Relaxed structures: amorphous Zr52Mg48 oxide

A learned potential made each cell by melting and quenching, and DFT then relaxed it at 0 K.

A cell of the glass, with its volume free (Mg19O59Zr20), relaxed in r2SCAN+rVV10:
98
Lattice="10.537 0 0 0 10.537 0 0 0 10.537" pbc="T T T"
Mg 3.589 0.595 0.047
Zr 9.447 9.198 0.343
Mg 0.629 1.308 0.413
O 5.946 4.601 0.429
O 0.721 5.265 0.401
Zr 3.663 7.943 0.351
O 5.03 9.736 0.463
O 9.128 2.212 0.636
O 5.524 7.189 0.573
O 9.218 7.227 0.827
Zr 7.316 6.135 1.007
O 6.481 1.874 1.061
O 1.051 8.617 1.186
O 7.689 9.934 1.218
O 1.129 2.961 1.457
O 3.712 3.322 1.472
Zr 9.927 3.943 1.546
O 2.846 6.284 1.491
O 2.473 0.475 1.669
O 10.087 0.126 1.786
Zr 0.755 6.722 1.792
Zr 6.052 8.931 2.06
O 7.62 4.417 2.163
Zr 5.515 3.37 2.312
Zr 8.238 1.196 2.353
O 4.062 8.368 2.52
Mg 2.516 2.22 2.685
O 7.009 7.266 2.755
Zr 1.237 10.032 2.897
O 10.281 5.375 2.995
O 9.431 2.704 3.167
Zr 3.721 6.414 3.394
O 6.843 2.341 3.637
O 5.206 4.965 3.599
O 6.023 10.147 3.636
O 1.715 7.032 3.692
O 4.084 2.417 3.944
Mg 8.112 3.899 3.95
O 1.32 1.221 4.052
O 10.336 8.861 4.05
O 8.541 0.459 4.264
Mg 4.379 9.299 4.391
Mg 0.967 5.217 4.582
O 2.46 9.512 4.591
Mg 6.685 6.685 4.682
Mg 10.115 1.864 4.775
O 2.912 5.167 4.857
O 4.795 7.438 4.869
Zr 6.598 0.973 5.239
O 7.658 5.084 5.308
Mg 8.803 9.316 5.305
Mg 2.829 0.962 5.428
O 0.446 3.558 5.38
Zr 4.304 3.814 5.442
Zr 1.09 8.161 5.401
O 4.709 0.062 5.889
O 7.839 7.738 6.01
O 0.367 6.364 6.074
O 5.941 2.658 6.23
Mg 8.967 6.219 6.191
O 8.736 2.312 6.406
O 7.559 10.357 6.638
O 3.296 2.602 6.67
Mg 4.204 7.048 6.668
Mg 7.43 3.863 6.846
O 10.378 9.483 6.751
O 4.911 5.282 7.011
O 2.437 7.914 7.1
Zr 10.435 3.687 7.228
O 2.34 0.147 7.299
O 9.021 4.996 7.711
O 5.252 8.232 7.85
Zr 4.209 9.927 7.774
Zr 8.978 0.625 7.901
Mg 7.223 8.204 7.893
O 0.137 1.842 7.982
Mg 2.08 1.998 8.048
Mg 4.996 2.639 8.055
Mg 1.725 6.284 8.233
O 1.407 4.325 8.443
Zr 1.141 9.245 8.38
O 6.541 3.837 8.574
O 4.934 0.839 8.918
O 0.277 7.506 8.96
O 7.683 1.509 9.067
Zr 5.318 5.528 9.088
O 8.166 9.426 9.197
O 4.044 3.875 9.276
Mg 9.319 6.162 9.338
O 7.246 6.568 9.28
O 3.418 6.499 9.403
O 2.921 9.379 9.519
O 0.009 10.413 9.6
O 2.259 1.954 9.93
Mg 6.587 0.151 10.077
Zr 7.439 3.163 10.255
Zr 2.442 3.947 10.473
O 8.729 4.726 10.511

A cell of the glass, with its volume free (Mg19O59Zr20), relaxed in r2SCAN+rVV10:
98
Lattice="10.5292 0 0 0 10.5292 0 0 0 10.5292" pbc="T T T"
Mg 1.785 6.479 0.012
Mg 4.382 3.057 0.233
O 5.451 1.522 0.258
O 0.267 1.512 0.575
O 8.275 3.715 0.618
O 5.173 4.765 0.829
O 6.708 7.043 0.885
O 7.963 1.119 0.978
Zr 8.831 7.71 0.95
O 0.327 7.007 1.261
O 3.631 7.076 1.264
O 9.818 9.539 1.414
Zr 1.599 2.724 1.563
O 1.905 4.763 1.646
O 2.071 9.617 1.579
O 4.761 9.581 1.624
Mg 7.048 5.192 1.736
Zr 5.258 0.846 2.132
Mg 3.758 5.266 2.142
O 3.701 2.311 2.154
O 8.797 6.07 2.306
Zr 8.444 2.528 2.366
Mg 5.771 8.021 2.477
O 7.708 8.62 2.647
O 10.334 3.542 2.691
Zr 0.28 5.632 2.745
Mg 2.855 8.117 2.801
Zr 0.616 10.202 2.836
O 7.194 3.81 3.174
O 1.594 1.501 3.307
O 6.896 1.138 3.389
O 9.581 1.055 3.504
O 6.251 6.439 3.701
O 4.013 4.326 3.816
O 1.837 6.612 3.829
Mg 8.235 7.035 3.926
Zr 8.128 10.088 4
O 4.389 0.617 4.136
O 4.282 8.207 4.185
O 9.828 8.879 4.231
O 1.802 9.221 4.192
Zr 3.319 2.411 4.371
Mg 0.246 2.474 4.379
Mg 5.864 4.534 4.462
O 9.963 6.068 4.671
O 6.533 9.35 4.922
O 1.722 3.697 5.091
Mg 2.949 5.404 5.1
Zr 0.657 7.732 5.35
Mg 6.01 0.909 5.374
Zr 3.449 9.649 5.503
Mg 8.631 4.93 5.635
Zr 5.811 7.491 5.565
O 9.724 3.244 5.784
O 2.552 1.026 5.939
O 7.646 6.596 5.905
O 8.06 0.719 6.019
O 4.69 2.718 5.959
O 7.1 3.728 6.069
O 4.843 5.591 6.051
O 1.715 6.032 6.602
O 1.921 8.72 6.653
O 4.374 8.231 6.828
O 4.925 0.236 6.913
Zr 0.665 4.256 6.905
O 9.861 8.221 7.084
Zr 8.389 2.381 7.197
O 7.1 8.624 7.424
Zr 3.658 1.692 7.536
Zr 5.763 4.424 7.495
O 9.348 5.27 7.496
Mg 8.576 9.954 7.535
O 1.999 2.99 7.723
Mg 2.902 7.25 7.778
Zr 8.304 7.128 7.967
Mg 5.489 9.333 8.054
Mg 0.787 9.076 8.186
O 10.037 2.864 8.363
O 6.313 6.107 8.512
O 10.47 0.18 8.596
O 7.39 3.544 8.622
O 7.942 0.941 8.741
O 4.528 3.312 8.654
O 2.892 0.397 9.055
Mg 2.634 4.238 9.081
Mg 1.108 1.712 9.154
O 3.449 5.945 9.176
O 0.798 4.964 9.426
Zr 9.355 4.469 9.538
O 1.965 8.19 9.457
O 4.804 8.534 9.629
O 8.7 8.837 9.638
O 8.777 6.339 9.846
Mg 7.101 2.19 10.054
Zr 5.141 6.576 10.209
Zr 9.303 0.169 10.301
O 2.49 2.788 10.335
Zr 3.22 9.464 10.44

A cell of the glass, with its volume free (Mg19O61Zr21), relaxed in r2SCAN+rVV10:
101
Lattice="10.6868 0 0 0 10.6868 0 0 0 10.6868" pbc="T T T"
O 2.111 1.681 0.1
Mg 9.005 5.426 0.442
O 4.942 10.54 0.389
Mg 8.939 2.536 0.453
O 2.026 9.515 0.458
Mg 5.957 6.264 0.569
Mg 6.061 1.499 0.892
O 10.175 9.589 0.906
Mg 3.887 3.604 1.005
O 10.314 1.328 1.325
O 10.192 4.102 1.301
O 9.534 7.239 1.323
Mg 6.303 9.428 1.584
O 4.64 5.262 1.741
Zr 0.941 8.256 1.693
Mg 3.572 10.053 1.725
O 7.555 5.26 1.838
O 7.61 2.324 1.923
O 1.978 3.616 1.87
O 1.543 6.336 1.886
O 6.139 7.559 2.105
Mg 1.438 1.777 2.188
O 5.065 2.582 2.337
O 3.027 8.368 2.709
O 7.95 9.416 2.694
Zr 9.617 10.648 2.732
O 2.783 0.667 2.925
Zr 3.497 6.384 2.889
Zr 6.818 3.798 3.038
Zr 0.558 4.814 2.98
Zr 7.915 7.153 2.95
O 5.233 10.361 3.044
O 0.271 9.133 3.404
O 0.303 1.227 3.736
O 9.929 6.146 3.8
Zr 4.376 1.554 3.915
O 2.27 5.28 4.179
Mg 6.867 10.44 4.19
O 8.571 0.685 4.322
Mg 4.371 8.925 4.335
O 7.156 5.715 4.387
O 8.179 3.3 4.622
O 4.481 6.881 4.588
Mg 1.807 0.387 4.703
O 5.359 3.733 4.681
Mg 10.354 7.825 4.74
O 0.173 3.783 4.773
O 8.43 7.969 4.878
O 2.77 2.309 5.061
O 5.847 1.156 5.223
Zr 9.782 1.98 5.235
Mg 8.968 5.05 5.203
O 3.476 10.346 5.431
O 5.966 9.208 5.459
Zr 5.52 5.508 5.693
Zr 2.266 4.014 5.827
Mg 6.804 2.687 6.002
O 0.534 0.618 6.27
O 0.394 8.014 6.494
Zr 7.432 8.522 6.533
O 8.783 10.105 6.728
O 3.807 5.001 6.881
Zr 4.725 0.165 6.979
O 8.842 2.139 7.128
O 9.396 5.341 7.148
O 6.318 6.869 7.143
O 6.703 4.303 7.15
O 1.084 3.485 7.342
Zr 10.619 9.719 7.474
Mg 1.69 1.593 7.598
O 6.227 1.699 7.683
O 3.592 1.612 7.795
O 6.502 9.831 7.971
Zr 0.236 6.633 8.132
Mg 9.847 3.592 8.204
O 8.81 7.681 8.168
Zr 7.9 0.596 8.288
O 2.239 6.907 8.281
Zr 7.651 5.836 8.355
O 3.968 9.82 8.559
O 1.432 10.576 8.609
Zr 3.829 5.823 8.907
Zr 6.346 3.185 9.072
O 9.539 10.384 9.207
Mg 2.527 8.708 9.283
O 5.742 5.143 9.441
O 0.303 8.237 9.351
O 8.224 4.106 9.532
O 10.542 2.34 9.63
O 0.005 5.213 9.585
Mg 5.469 9.164 9.615
Mg 3.753 0.99 9.739
O 7.496 1.645 10.007
O 4.441 7.424 9.989
O 2.873 4.54 10.081
O 7.717 6.679 10.222
O 4.93 2.572 10.325
Zr 8.915 8.407 10.283
Zr 0.519 0.323 10.395
O 7.258 9.363 10.535
Zr 1.09 3.698 10.595
